Relaxed structures from a DFT study of one HCl molecule in porous organosilicate glass (SiCOH) with two methyl groups to three Si (modelled as Si27C18O45H54)

They can include metastable forms, forms that only their symmetry keeps from distorting, and reference structures, such as a clean host or a free molecule. Many lattices were held, and may come from another functional. Learned potentials proposed many of the starting structures, and made any amorphous part.

A cell of the film with one added HCl (18 C, 1 Cl, 55 H, 45 O and 27 Si atoms), relaxed in r2SCAN+rVV10:
146
Lattice="13.3844 -0.1208 0.0651 -0.1024 13.5384 -0.6705 0.1121 -0.6492 11.4552" pbc="T T T"
C 0.917 7.92 0.201
C 7.532 11.942 0.163
O 10.358 12.137 0.193
H 11.356 5.318 0.32
H 0.505 6.908 0.281
H 7.537 10.86 0.332
H 2.712 0.24 0.372
O 6.086 4.774 0.361
Si 8.503 2.002 0.52
H 0.142 8.637 0.491
Si 11.824 11.519 0.508
H 1.836 12.389 0.459
H 6.607 12.347 0.587
C 2.6 13.157 0.603
H 3.573 12.661 0.669
O 12.233 1.33 0.764
O 5.07 1.605 0.872
H 1.74 7.989 0.914
Si 9.016 12.718 0.921
O 12.69 12.621 1.342
O 9.102 0.802 1.415
O 11.727 10.171 1.386
O 7.88 3.151 1.471
H 1.772 10.475 1.536
Si 6.704 4.255 1.776
Si 12.738 0.711 2.166
H 8.222 6.12 2.203
H 2.846 9.257 2.229
H 11.072 7.348 2.444
C 2.304 10.181 2.445
O 0.834 1.378 2.459
Si 4.972 1.98 2.453
H 9.602 8.33 2.503
O 9.084 12.367 2.501
O 5.519 3.509 2.625
Si 2.296 0.696 2.707
C 7.393 5.65 2.741
H 3.043 10.959 2.661
O 3.405 1.88 2.882
H 6.632 6.412 2.931
Si 11.577 9.693 2.945
C 10.571 8.157 2.986
H 7.037 0.823 3.148
O 11.698 1.141 3.321
H 5.612 -0.195 3.445
C 5.992 0.832 3.476
O 13.06 9.41 3.534
H 7.776 5.301 3.704
O 10.871 10.89 3.788
Si 1.175 9.974 3.892
H 2.021 5.368 4.019
H 10.38 7.812 4.006
Si 9.707 12.017 3.962
O 2.218 -0.119 4.123
H 4.744 8.331 4.149
H 5.983 1.161 4.52
H 3.491 4.516 4.51
H 4.666 10.028 4.647
Si 1.096 12.961 4.63
H 7.91 10.516 4.704
O 1.107 11.356 4.747
H 1.9 3.794 4.8
C 2.459 4.735 4.8
Si 11.776 0.745 4.91
O 1.76 8.825 4.884
C 4.622 8.997 5.01
O 13.093 -0.191 5.059
C 8.38 11.429 5.085
H 7.601 12.19 5.19
O 10.48 -0.175 5.263
H 12.248 7.576 5.545
H 12.658 2.905 5.606
H 3.445 2.454 5.732
H 5.475 8.838 5.678
Si 3.039 8.612 5.871
C 11.879 2.229 5.978
H 10.94 2.79 6.011
H 4.173 11.979 5.994
H 4.434 1.051 6.121
Cl 9.482 5.565 6.114
H 8.782 11.215 6.081
O 3.058 7.066 6.336
Si 2.34 5.611 6.405
H 5.584 12.951 6.464
C 3.838 1.857 6.558
C 12.344 7.923 6.578
H 12.969 8.82 6.571
O 1.67 0.023 6.711
O 0.763 5.811 6.775
C 4.902 12.159 6.791
H 11.345 8.194 6.937
H 5.488 11.244 6.92
H 12.155 1.95 7
H 10.459 5.542 6.986
H 4.493 2.493 7.16
O 2.857 9.546 7.181
H 11.738 11.993 7.177
H 9.736 0.826 7.388
Si 2.499 1.113 7.575
O 3.09 4.804 7.612
Si 13.071 6.61 7.633
H 11.214 10.4 7.751
O 1.436 2.222 8.121
O 11.831 5.624 8.117
C 11.517 11.401 8.072
H 8.353 1.597 8.19
H 7.519 3.956 8.271
C 9.259 1.006 8.355
O 0.825 10.717 8.356
Si 4.075 12.625 8.373
Si 2.324 10.148 8.576
H 10.672 11.865 8.59
H 8.948 0.04 8.766
O 3.123 0.312 8.849
O 0.399 7.347 8.894
O 10.743 3.365 8.975
O 3.321 11.339 9.025
Si 3.296 4.988 9.212
Si 12.981 11.32 9.18
C 7.536 4.275 9.318
Si 11.809 4.535 9.347
H 7.649 5.365 9.317
O 13.31 3.928 9.396
Si 10.384 1.87 9.518
Si 1.141 3.005 9.508
O 4.83 4.791 9.634
O 2.81 6.461 9.634
O 0.084 12.927 9.58
O 11.794 1.07 9.673
O 2.285 9.015 9.732
H 8.425 3.855 9.791
Si 1.632 7.537 9.947
O 5.562 2.269 10.037
O 2.437 3.841 9.98
O 5.304 -0.399 10.093
Si 6.001 3.842 10.222
H 7.611 11.469 10.539
O 0.757 1.927 10.646
O 12.65 10.5 10.561
Si 12.963 0.701 10.726
Si 5.85 0.898 10.864
C 11.301 5.337 10.923
H 10.229 5.56 10.885
O 7.455 0.73 11.023
O 9.736 2.008 11.012
H 11.834 6.274 11.102

A cell of the film with one added HCl (18 C, 1 Cl, 55 H, 45 O and 27 Si atoms), relaxed in r2SCAN+rVV10:
146
Lattice="13.3844 -0.1208 0.0651 -0.1024 13.5384 -0.6705 0.1121 -0.6492 11.4552" pbc="T T T"
H 0.458 6.905 0.239
C 0.879 7.914 0.175
C 7.526 11.961 0.18
O 10.357 12.153 0.179
H 11.275 5.297 0.302
H 2.728 0.235 0.374
O 6.092 4.806 0.351
H 7.529 10.881 0.36
Si 8.501 2.011 0.51
H 0.105 8.634 0.457
Si 11.813 11.522 0.516
H 1.857 12.383 0.465
H 6.608 12.374 0.611
C 2.622 13.151 0.605
H 3.595 12.655 0.664
O 12.241 1.343 0.79
O 5.096 1.592 0.889
H 1.691 7.971 0.902
Si 9.02 12.736 0.918
O 9.112 0.821 1.418
O 11.698 10.183 1.4
O 12.67 12.623 1.367
O 7.853 3.147 1.454
H 1.761 10.457 1.526
Si 6.705 4.274 1.764
Si 12.762 0.709 2.175
H 8.231 6.129 2.17
H 2.829 9.229 2.208
H 11.112 7.342 2.421
C 2.3 10.16 2.43
O 0.857 1.361 2.471
Si 4.99 1.998 2.462
H 9.623 8.293 2.506
O 9.11 12.385 2.497
O 5.51 3.537 2.612
H 3.052 10.929 2.634
Si 2.326 0.688 2.712
C 7.412 5.662 2.726
O 3.423 1.881 2.886
H 6.655 6.423 2.932
Cl 10.896 4.21 3.034
C 10.598 8.132 2.978
Si 11.572 9.689 2.955
H 11.154 2.936 3.072
H 7.067 0.881 3.184
O 11.728 1.182 3.342
H 5.655 -0.153 3.49
C 6.021 0.88 3.507
O 13.06 9.437 3.54
H 7.818 5.308 3.678
O 10.838 10.862 3.812
Si 1.187 9.966 3.89
H 2.004 5.369 4.014
H 10.424 7.771 3.996
Si 9.707 12.02 3.964
O 2.256 -0.126 4.128
H 4.744 8.344 4.151
H 6.001 1.224 4.547
H 3.485 4.53 4.496
Si 1.126 12.948 4.625
H 4.65 10.039 4.655
H 7.859 10.583 4.705
H 1.901 3.794 4.79
C 2.452 4.74 4.791
O 1.154 11.347 4.754
Si 11.815 0.726 4.933
O 1.76 8.81 4.878
O 13.118 -0.231 5.01
C 4.616 9.006 5.014
C 8.355 11.482 5.082
H 7.6 12.269 5.175
O 10.509 -0.18 5.259
H 12.266 7.56 5.516
H 12.739 2.857 5.667
H 5.47 8.853 5.682
H 3.436 2.484 5.761
Si 3.035 8.607 5.874
C 11.95 2.186 6.025
H 4.177 11.986 5.992
H 4.408 1.059 6.114
H 11.025 2.766 6.079
H 8.742 11.265 6.083
O 3.064 7.062 6.336
Si 2.329 5.612 6.4
C 12.333 7.914 6.548
H 12.946 8.82 6.547
H 5.577 12.972 6.463
C 3.825 1.864 6.571
O 1.65 0.04 6.707
O 0.757 5.814 6.765
C 4.904 12.173 6.79
H 11.326 8.173 6.888
H 5.5 11.264 6.918
H 12.225 1.879 7.04
H 4.491 2.48 7.182
O 2.845 9.545 7.18
H 11.738 11.993 7.201
H 9.745 0.791 7.4
Si 2.484 1.119 7.584
O 3.079 4.801 7.607
Si 13.051 6.607 7.621
H 11.231 10.393 7.771
O 1.418 2.22 8.134
O 11.835 5.637 8.125
C 11.522 11.396 8.095
H 8.355 1.554 8.196
H 7.469 3.942 8.246
C 9.269 0.976 8.366
O 0.832 10.73 8.372
Si 4.072 12.628 8.372
Si 2.327 10.147 8.581
H 10.671 11.85 8.613
H 8.969 0.012 8.789
O 3.109 0.304 8.849
O 10.738 3.35 8.948
O 0.409 7.383 8.854
O 3.332 11.335 9.023
Si 3.281 4.99 9.206
Si 12.987 11.322 9.201
C 7.518 4.266 9.29
Si 11.784 4.544 9.327
H 7.646 5.354 9.29
O 13.284 3.92 9.416
Si 10.387 1.869 9.517
Si 1.123 3.013 9.518
O 4.817 4.79 9.628
O 2.801 6.465 9.626
O 0.082 12.928 9.614
O 11.793 1.063 9.693
H 8.412 3.834 9.742
O 2.291 9.019 9.741
Si 1.62 7.542 9.93
O 2.423 3.848 9.979
O 5.296 -0.391 10.096
O 5.558 2.272 10.059
Si 5.991 3.849 10.219
O 12.659 10.498 10.582
H 7.594 11.478 10.555
Si 12.964 0.707 10.745
O 0.759 1.928 10.661
H 10.173 5.55 10.845
Si 5.856 0.896 10.871
C 11.243 5.321 10.906
O 7.463 0.721 11.011
O 9.732 2.021 11.007
H 11.773 6.257 11.102

A cell of the film with one added HCl (18 C, 1 Cl, 55 H, 45 O and 27 Si atoms), relaxed in r2SCAN+rVV10:
146
Lattice="13.3844 -0.1208 0.0651 -0.1024 13.5384 -0.6705 0.1121 -0.6492 11.4552" pbc="T T T"
H 11.648 6.874 -0.289
C 7.553 11.918 0.148
H 0.422 6.959 0.247
C 0.84 7.969 0.185
O 10.382 12.125 0.197
H 11.17 5.267 0.306
H 7.562 10.835 0.311
H 2.684 0.261 0.352
O 6.166 4.777 0.352
H 0.059 8.691 0.438
Si 8.513 1.99 0.523
Si 11.847 11.508 0.513
H 1.823 12.411 0.457
H 6.626 12.316 0.574
C 2.582 13.186 0.589
H 3.559 12.698 0.652
O 12.211 1.318 0.754
O 5.052 1.626 0.856
H 1.633 8.031 0.932
Si 9.03 12.699 0.913
O 12.715 12.622 1.337
O 9.114 0.78 1.403
O 11.751 10.174 1.408
O 7.903 3.124 1.5
H 1.789 10.499 1.548
Si 6.743 4.25 1.779
Cl 0.198 4.602 1.926
H 0.681 3.403 1.991
Si 12.719 0.707 2.154
H 8.274 6.097 2.215
H 2.845 9.251 2.213
O 0.816 1.423 2.429
Si 4.955 2.009 2.434
C 2.328 10.186 2.446
H 11.19 7.321 2.491
H 9.693 8.265 2.471
O 9.089 12.351 2.495
O 5.527 3.526 2.608
Si 2.286 0.731 2.687
H 3.09 10.944 2.655
O 3.377 1.934 2.845
C 7.438 5.638 2.751
H 6.682 6.409 2.931
C 10.645 8.128 2.994
Si 11.608 9.692 2.965
H 6.99 0.815 3.144
O 11.689 1.125 3.319
H 5.546 -0.181 3.423
C 5.942 0.84 3.464
O 13.091 9.457 3.567
H 7.809 5.29 3.719
O 10.854 10.865 3.802
Si 1.217 9.997 3.908
H 2.127 5.392 4.049
H 10.426 7.805 4.016
Si 9.698 12 3.961
O 2.207 -0.067 4.107
H 4.766 8.295 4.183
H 5.928 1.162 4.51
H 3.575 4.533 4.593
Si 1.107 12.987 4.625
H 4.713 9.997 4.668
H 7.884 10.517 4.697
H 1.967 3.818 4.81
C 2.533 4.754 4.842
O 1.179 11.386 4.756
Si 11.773 0.723 4.908
O 1.795 8.847 4.9
O 13.088 -0.22 5.037
C 4.654 8.97 5.038
C 8.359 11.427 5.078
H 7.585 12.195 5.174
O 10.476 -0.193 5.262
H 12.308 7.517 5.506
H 12.666 2.88 5.601
H 3.461 2.477 5.744
H 5.502 8.803 5.71
Si 3.061 8.619 5.9
C 11.893 2.202 5.98
H 10.956 2.764 6.032
H 4.145 11.993 5.987
H 8.752 11.215 6.077
H 4.444 1.081 6.172
Si 2.355 5.616 6.449
O 3.052 7.084 6.392
C 12.356 7.882 6.535
H 12.962 8.792 6.534
H 5.565 12.956 6.453
C 3.838 1.892 6.585
O 1.652 0.087 6.696
O 0.774 5.783 6.797
C 4.877 12.171 6.783
H 11.341 8.137 6.856
H 5.456 11.252 6.914
H 12.181 1.92 6.998
H 4.481 2.538 7.191
O 2.895 9.578 7.194
H 11.718 11.94 7.184
H 9.719 0.805 7.392
Si 2.485 1.155 7.586
Si 13.068 6.594 7.635
O 3.106 4.821 7.665
H 11.218 10.345 7.773
O 1.423 2.258 8.142
C 11.51 11.352 8.085
H 8.337 1.569 8.203
H 7.411 3.998 8.2
O 11.849 5.636 8.154
C 9.251 0.987 8.363
O 0.833 10.712 8.352
Si 4.061 12.646 8.368
Si 2.337 10.161 8.587
H 10.662 11.81 8.605
H 8.951 0.02 8.781
O 3.104 0.329 8.847
O 0.426 7.395 8.854
O 10.733 3.353 8.958
O 3.315 11.368 9.041
C 7.503 4.301 9.247
Si 12.982 11.294 9.182
Si 3.281 5.001 9.268
H 7.63 5.389 9.263
Si 11.777 4.543 9.355
Si 10.38 1.866 9.512
Si 1.121 3.016 9.545
O 13.274 3.916 9.471
O 0.066 12.907 9.581
O 11.789 1.058 9.663
H 8.415 3.861 9.653
O 4.813 4.813 9.706
O 2.791 6.471 9.691
O 2.305 9.033 9.745
O 5.577 2.288 10.032
O 2.42 3.846 10.02
Si 1.617 7.565 9.951
O 5.301 -0.374 10.075
Si 6.013 3.861 10.222
H 7.631 11.452 10.525
O 12.671 10.475 10.57
Si 12.952 0.685 10.718
O 0.764 1.891 10.653
H 10.145 5.592 10.816
Si 5.85 0.914 10.855
C 11.201 5.317 10.923
O 7.45 0.731 11.035
O 9.733 2.003 11.008

A cell of the film with one added HCl (18 C, 1 Cl, 55 H, 45 O and 27 Si atoms), relaxed in r2SCAN+rVV10:
146
Lattice="13.3844 -0.1208 0.0651 -0.1024 13.5384 -0.6705 0.1121 -0.6492 11.4552" pbc="T T T"
Cl 4.9 9.454 -0.02
C 7.581 11.959 0.144
H 0.502 6.918 0.243
C 0.913 7.929 0.159
O 10.394 12.187 0.196
H 11.386 5.227 0.331
H 7.617 10.875 0.284
H 2.75 0.219 0.391
O 6.048 4.76 0.36
H 0.139 8.649 0.439
Si 8.519 2.029 0.532
Si 11.837 11.533 0.535
H 1.847 12.377 0.469
H 6.637 12.316 0.567
C 2.622 13.133 0.62
H 3.587 12.62 0.693
O 12.259 1.321 0.78
O 5.074 1.615 0.87
H 1.736 8.003 0.874
Si 9.041 12.751 0.922
O 9.117 0.837 1.439
O 11.698 10.189 1.411
O 12.712 12.621 1.381
O 7.892 3.19 1.468
H 1.709 10.467 1.543
Si 6.689 4.265 1.774
Si 12.766 0.714 2.186
H 8.167 6.165 2.173
H 2.78 9.235 2.215
H 10.964 7.378 2.445
C 2.246 10.16 2.445
O 0.865 1.373 2.473
Si 4.992 1.966 2.458
H 9.523 8.402 2.524
O 9.111 12.388 2.5
O 5.53 3.496 2.64
Si 2.317 0.673 2.724
C 7.345 5.692 2.718
H 3.001 10.925 2.653
O 3.431 1.852 2.905
H 6.565 6.442 2.877
C 10.49 8.197 2.996
Si 11.541 9.705 2.966
H 7.074 0.83 3.141
O 11.727 1.162 3.335
H 5.666 -0.223 3.391
C 6.026 0.811 3.457
O 13.014 9.377 3.55
H 7.723 5.377 3.695
O 10.866 10.91 3.824
Si 1.129 9.957 3.897
H 2.016 5.376 3.995
H 10.301 7.856 4.017
Si 9.711 12.05 3.972
O 2.223 -0.144 4.138
H 4.677 8.36 4.076
H 5.998 1.108 4.51
H 3.486 4.527 4.493
H 4.631 10.04 4.627
Si 1.096 12.947 4.645
H 7.883 10.58 4.699
O 1.051 11.342 4.744
H 1.896 3.799 4.772
C 2.451 4.743 4.777
Si 11.788 0.775 4.926
O 1.72 8.816 4.896
C 4.585 8.999 4.961
O 13.109 -0.15 5.1
C 8.365 11.484 5.084
H 7.597 12.259 5.178
O 10.49 -0.144 5.272
H 12.221 7.549 5.524
H 12.642 2.95 5.613
H 5.452 8.812 5.603
H 3.428 2.446 5.737
Si 3.021 8.608 5.852
C 11.875 2.264 5.987
H 10.928 2.81 6.031
H 4.21 11.973 6
H 4.429 1.044 6.099
H 8.751 11.268 6.086
O 3.051 7.066 6.33
Si 2.323 5.613 6.387
H 12.906 8.819 6.537
H 5.616 12.952 6.469
C 3.835 1.842 6.551
C 12.304 7.907 6.554
O 1.703 -0.032 6.733
O 0.749 5.814 6.754
C 4.939 12.156 6.796
H 11.3 8.154 6.913
H 5.531 11.244 6.923
H 12.159 1.991 7.009
H 4.495 2.477 7.15
O 2.864 9.551 7.163
H 11.756 11.925 7.193
H 9.742 0.796 7.415
Si 2.514 1.086 7.582
O 3.074 4.794 7.588
Si 13.056 6.615 7.62
H 11.222 10.354 7.816
O 1.437 2.184 8.122
C 11.532 11.362 8.106
H 8.36 1.571 8.218
O 11.855 5.654 8.173
H 7.561 3.959 8.306
C 9.271 0.987 8.384
O 0.844 10.692 8.394
Si 4.113 12.618 8.377
Si 2.352 10.147 8.563
H 10.693 11.848 8.612
H 8.966 0.025 8.809
O 0.449 7.42 8.822
O 3.156 0.302 8.858
O 10.763 3.351 8.964
O 3.356 11.327 9.022
Si 3.3 4.967 9.184
Si 12.998 11.303 9.211
Si 11.821 4.53 9.346
O 13.323 3.907 9.393
C 7.556 4.276 9.353
H 7.663 5.367 9.366
Si 10.402 1.869 9.529
Si 1.15 2.985 9.503
O 4.84 4.773 9.59
O 2.812 6.439 9.615
O 0.1 12.915 9.59
O 11.806 1.056 9.692
O 2.371 9.001 9.728
H 8.435 3.855 9.843
Si 1.648 7.528 9.91
O 5.575 2.257 10.024
O 2.455 3.817 9.96
O 5.336 -0.409 10.104
Si 5.998 3.834 10.217
H 7.659 11.507 10.523
O 12.679 10.493 10.601
Si 12.98 0.69 10.739
O 0.775 1.914 10.652
H 3.935 8.986 10.727
Si 5.867 0.899 10.868
H 10.235 5.472 10.935
O 7.472 0.75 11.038
O 9.755 2.026 11.023
C 11.311 5.269 10.957
H 11.825 6.212 11.162

A cell of the film with one added HCl (18 C, 1 Cl, 55 H, 45 O and 27 Si atoms), relaxed in r2SCAN+rVV10:
146
Lattice="13.3844 -0.1208 0.0651 -0.1024 13.5384 -0.6705 0.1121 -0.6492 11.4552" pbc="T T T"
C 7.566 11.915 0.09
C 0.895 7.975 0.228
O 10.381 12.146 0.171
H 11.291 5.277 0.325
H 0.493 6.959 0.304
H 7.578 10.832 0.253
H 2.696 0.291 0.36
H 1.811 12.432 0.419
Si 8.515 1.993 0.508
O 5.927 4.683 0.528
H 0.111 8.685 0.507
Si 11.843 11.531 0.506
H 6.623 12.305 0.485
H 3.547 12.687 0.638
C 2.579 13.193 0.581
O 12.228 1.339 0.737
O 5.093 1.662 0.891
H 1.711 8.054 0.948
Si 9.023 12.702 0.889
O 12.699 12.644 1.337
O 9.091 0.786 1.407
O 11.735 10.195 1.398
O 7.909 3.155 1.456
H 1.778 10.551 1.574
Si 6.709 4.187 1.866
Si 12.731 0.735 2.145
H 8.08 6.172 2.151
H 2.835 9.305 2.244
O 0.822 1.414 2.446
H 11.108 7.356 2.448
Si 4.979 1.881 2.493
H 9.627 8.323 2.49
C 2.306 10.233 2.477
O 9.075 12.334 2.466
H 5.391 13.107 2.483
Si 2.272 0.714 2.698
H 3.056 10.996 2.707
O 5.656 3.347 2.83
C 7.387 5.615 2.79
O 3.402 1.883 2.888
C 10.593 8.161 2.981
Si 11.584 9.709 2.953
H 6.59 6.296 3.103
H 6.953 0.58 3.201
O 11.683 1.161 3.294
C 5.879 0.561 3.413
O 13.064 9.437 3.55
H 7.935 5.294 3.68
O 10.853 10.89 3.799
Si 1.173 10.014 3.919
Si 9.688 12.02 3.941
H 10.398 7.824 4.004
O 2.186 -0.107 4.106
H 2.026 5.349 4.072
H 4.741 8.389 4.139
H 5.76 0.689 4.493
H 6.574 3.203 4.578
H 3.496 4.502 4.573
Si 1.073 13.001 4.632
H 4.669 10.075 4.673
H 7.866 10.548 4.687
O 1.078 11.398 4.77
Si 11.744 0.772 4.886
H 1.904 3.789 4.884
C 2.465 4.728 4.862
O 1.764 8.872 4.912
C 4.627 9.037 5.015
O 13.072 -0.144 5.062
C 8.347 11.457 5.061
H 7.579 12.233 5.149
O 10.455 -0.163 5.223
H 12.326 7.571 5.539
Cl 7.358 3.034 5.598
H 12.576 2.953 5.577
H 3.476 2.4 5.668
H 5.484 8.864 5.673
C 11.808 2.264 5.945
Si 3.051 8.64 5.885
H 10.856 2.802 5.969
H 4.213 12.049 5.989
H 8.737 11.252 6.064
H 4.53 1.109 6.237
O 3.076 7.09 6.329
Si 2.359 5.637 6.453
H 5.629 12.981 6.52
C 3.853 1.903 6.564
C 12.364 7.928 6.572
H 12.964 8.841 6.583
O 1.667 0.081 6.697
O 0.791 5.835 6.838
C 4.92 12.2 6.812
H 11.345 8.174 6.887
H 5.481 11.271 6.946
H 12.08 1.998 6.971
H 4.433 2.628 7.14
O 2.888 9.56 7.207
H 11.704 11.929 7.175
H 9.682 0.882 7.362
Si 2.502 1.164 7.566
O 3.137 4.859 7.664
Si 13.069 6.633 7.668
H 11.187 10.354 7.804
O 1.445 2.279 8.108
C 11.497 11.363 8.09
H 8.316 1.604 8.235
O 11.843 5.668 8.161
O 0.824 10.717 8.342
C 9.24 1.027 8.351
Si 4.061 12.665 8.378
H 7.591 4.116 8.531
Si 2.328 10.171 8.588
H 10.663 11.845 8.61
H 8.96 0.044 8.745
O 3.116 0.354 8.841
O 0.406 7.416 8.909
O 10.72 3.385 8.97
O 3.303 11.384 9.029
Si 12.979 11.31 9.175
Si 11.784 4.56 9.349
Si 3.29 5.028 9.27
O 13.277 3.924 9.426
Si 10.384 1.885 9.501
Si 1.128 3.029 9.51
O 11.798 1.084 9.64
C 7.55 4.362 9.597
O 0.07 12.926 9.556
O 4.812 4.831 9.748
H 7.665 5.448 9.688
O 2.796 6.5 9.684
O 2.297 9.059 9.764
O 2.412 3.874 10.003
Si 1.623 7.587 9.976
O 5.275 -0.366 10.12
O 5.56 2.3 10.055
H 8.407 3.897 10.089
Si 5.956 3.865 10.356
H 7.678 11.448 10.466
O 0.768 1.915 10.623
O 12.68 10.497 10.569
Si 12.96 0.705 10.698
Si 5.85 0.926 10.872
C 11.273 5.325 10.945
H 10.21 5.588 10.897
O 7.453 0.74 11.016
O 9.753 1.99 11.007
H 11.833 6.239 11.159

A cell of the film with one added HCl (18 C, 1 Cl, 55 H, 45 O and 27 Si atoms), relaxed in r2SCAN+rVV10:
146
Lattice="13.3844 -0.1208 0.0651 -0.1024 13.5384 -0.6705 0.1121 -0.6492 11.4552" pbc="T T T"
H 11.743 6.819 -0.273
C 7.54 11.932 0.147
C 0.971 7.886 0.193
O 10.369 12.147 0.175
H 11.316 5.199 0.328
H 0.556 6.874 0.256
H 7.547 10.85 0.311
H 2.734 0.248 0.368
O 6.061 4.796 0.389
H 1.849 12.395 0.443
Si 8.511 1.991 0.503
H 0.202 8.599 0.507
Si 11.83 11.519 0.498
H 6.616 12.334 0.575
C 2.617 13.158 0.595
O 12.266 1.331 0.744
H 3.587 12.658 0.659
O 5.113 1.565 0.905
H 1.805 7.939 0.895
Si 9.021 12.711 0.908
O 12.7 12.621 1.329
O 9.09 0.796 1.418
O 7.884 3.155 1.433
O 11.721 10.177 1.382
H 1.768 10.476 1.512
Si 6.713 4.253 1.781
Si 12.758 0.712 2.15
H 8.169 6.174 2.128
H 2.849 9.265 2.206
H 11.04 7.357 2.429
C 2.301 10.186 2.421
O 0.854 1.375 2.453
Si 5.001 1.966 2.479
H 9.582 8.354 2.529
O 9.097 12.345 2.485
O 5.54 3.496 2.634
H 3.037 10.967 2.636
Si 2.314 0.691 2.704
C 7.437 5.636 2.739
O 3.428 1.869 2.89
Si 11.581 9.695 2.939
C 10.56 8.168 2.986
H 6.667 6.344 3.059
H 7.06 0.814 3.18
O 11.711 1.151 3.296
H 5.635 -0.186 3.535
C 6.021 0.84 3.525
O 13.064 9.392 3.514
H 7.949 5.267 3.632
O 10.889 10.893 3.794
Si 1.177 9.972 3.869
H 1.892 5.33 4.037
H 10.392 7.826 4.011
Si 9.719 12.016 3.951
O 2.227 -0.128 4.117
H 4.759 8.303 4.144
H 3.409 4.519 4.449
H 6.031 1.208 4.557
Si 1.093 12.956 4.614
H 4.711 9.998 4.657
H 7.921 10.522 4.705
O 1.089 11.352 4.724
H 1.854 3.756 4.829
C 2.389 4.71 4.793
Si 11.78 0.755 4.885
O 1.775 8.833 4.863
O 13.098 -0.178 5.037
C 4.642 8.965 5.009
C 8.392 11.437 5.08
O 10.483 -0.164 5.236
H 7.614 12.2 5.179
H 12.35 7.493 5.513
H 12.653 2.918 5.588
H 5.484 8.778 5.684
H 3.494 2.51 5.777
Si 3.046 8.604 5.854
H 4.36 0.997 6.008
C 11.877 2.237 5.956
H 10.936 2.792 5.999
H 4.205 11.976 5.987
Cl 6.028 4.872 6.052
H 8.793 11.23 6.077
O 3.031 7.053 6.304
Si 2.33 5.596 6.397
C 3.852 1.81 6.534
C 12.388 7.864 6.541
H 12.999 8.771 6.541
H 5.594 12.975 6.465
O 1.659 0.005 6.703
H 4.956 4.81 6.783
H 11.371 8.128 6.847
C 4.925 12.172 6.79
O 0.788 5.748 6.873
H 5.526 11.268 6.926
H 12.155 1.956 6.977
H 4.587 2.326 7.16
O 2.875 9.528 7.173
H 11.75 11.958 7.165
H 9.768 0.766 7.388
Si 2.499 1.097 7.554
O 3.202 4.806 7.56
Si 13.069 6.585 7.669
H 11.24 10.362 7.742
O 1.447 2.227 8.08
C 11.533 11.366 8.061
H 8.377 1.539 8.173
O 11.838 5.639 8.176
C 9.287 0.957 8.352
H 7.598 3.861 8.36
O 0.841 10.689 8.352
Si 4.08 12.627 8.365
Si 2.345 10.134 8.568
H 10.682 11.824 8.576
H 8.979 -0.004 8.776
O 3.119 0.305 8.835
O 0.411 7.389 8.895
O 10.741 3.339 8.958
O 3.333 11.334 9.008
Si 3.324 4.983 9.185
Si 12.995 11.295 9.171
H 7.697 5.314 9.347
O 13.296 3.89 9.406
C 7.577 4.226 9.39
Si 11.796 4.516 9.35
Si 10.404 1.845 9.505
Si 1.145 2.992 9.477
O 4.855 4.787 9.621
O 2.819 6.454 9.571
O 0.099 12.903 9.566
O 11.825 1.058 9.654
O 2.326 9.01 9.734
O 2.444 3.841 9.923
H 8.439 3.821 9.923
Si 1.656 7.537 9.932
O 5.295 -0.396 10.099
O 5.542 2.269 10.083
Si 6.008 3.836 10.252
H 7.618 11.465 10.524
O 0.804 1.894 10.611
O 12.659 10.486 10.557
Si 12.993 0.684 10.705
Si 5.856 0.887 10.88
H 10.23 5.522 10.921
O 7.466 0.724 10.997
O 9.763 1.972 11.004
C 11.293 5.259 10.96
